Relaxed structures: Ag2InBSe4

In Ag2InBSe4, every In atom was replaced by Al, Ga or Tl. Each began in the structure of Ag2InBSe4, and the atoms and the lattice relaxed within its symmetry.

Ag2InBSe4 (I-4), relaxed in r2SCAN+D3(BJ):
{"group": "I-4", "cell": {"a": 5.897, "c": 10.623}, "sites": [["Ag", "2a", 0, 0, 0], ["Ag", "2d", 0, 0.5, 0.75], ["B", "2c", 0, 0.5, 0.25], ["In", "2b", 0, 0, 0.5], ["Se", "8g", 0.2069, 0.7075, 0.3574]]}

Ag2AlBSe4 (I-4), relaxed in r2SCAN:
{"group": "I-4", "cell": {"a": 5.87, "c": 10.142}, "sites": [["Ag", "2a", 0, 0, 0], ["Ag", "2d", 0, 0.5, 0.75], ["Al", "2b", 0, 0, 0.5], ["B", "2c", 0, 0.5, 0.25], ["Se", "8g", 0.1909, 0.7227, 0.365]]}

Ag2GaBSe4 (I-4), relaxed in r2SCAN:
{"group": "I-4", "cell": {"a": 5.883, "c": 10.153}, "sites": [["Ag", "2a", 0, 0, 0], ["Ag", "2d", 0, 0.5, 0.75], ["B", "2c", 0, 0.5, 0.25], ["Ga", "2b", 0, 0, 0.5], ["Se", "8g", 0.1935, 0.7213, 0.3635]]}

Ag2GaBSe4 (I-4), relaxed in r2SCAN+D3(BJ):
{"group": "I-4", "cell": {"a": 5.857, "c": 10.068}, "sites": [["Ag", "2a", 0, 0, 0], ["Ag", "2d", 0, 0.5, 0.75], ["B", "2c", 0, 0.5, 0.25], ["Ga", "2b", 0, 0, 0.5], ["Se", "8g", 0.1941, 0.7215, 0.3636]]}

Ag2TlBSe4 (I-4), relaxed in PBEsol:
{"group": "I-4", "cell": {"a": 5.817, "c": 11.037}, "sites": [["Ag", "2a", 0, 0, 0], ["Ag", "2d", 0, 0.5, 0.75], ["B", "2c", 0, 0.5, 0.25], ["Se", "8g", 0.2005, 0.2818, 0.1466], ["Tl", "2b", 0, 0, 0.5]]}

Ag2GaBSe4 (I-4), held on the lattice of Ag2InBSe4, relaxed in r2SCAN:
{"group": "I-4", "cell": {"a": 5.928, "c": 10.693}, "sites": [["Ag", "2a", 0, 0, 0], ["Ag", "2d", 0, 0.5, 0.75], ["B", "2c", 0, 0.5, 0.25], ["Ga", "2b", 0, 0, 0.5], ["Se", "8g", 0.192, 0.7212, 0.3628]]}

Ag2GaBSe4 (I-4), held on the lattice of Ag2InBSe4, relaxed in PBEsol:
{"group": "I-4", "cell": {"a": 5.818, "c": 10.776}, "sites": [["Ag", "2a", 0, 0, 0], ["Ag", "2d", 0, 0.5, 0.75], ["B", "2c", 0, 0.5, 0.25], ["Ga", "2b", 0, 0, 0.5], ["Se", "8g", 0.1985, 0.72, 0.362]]}
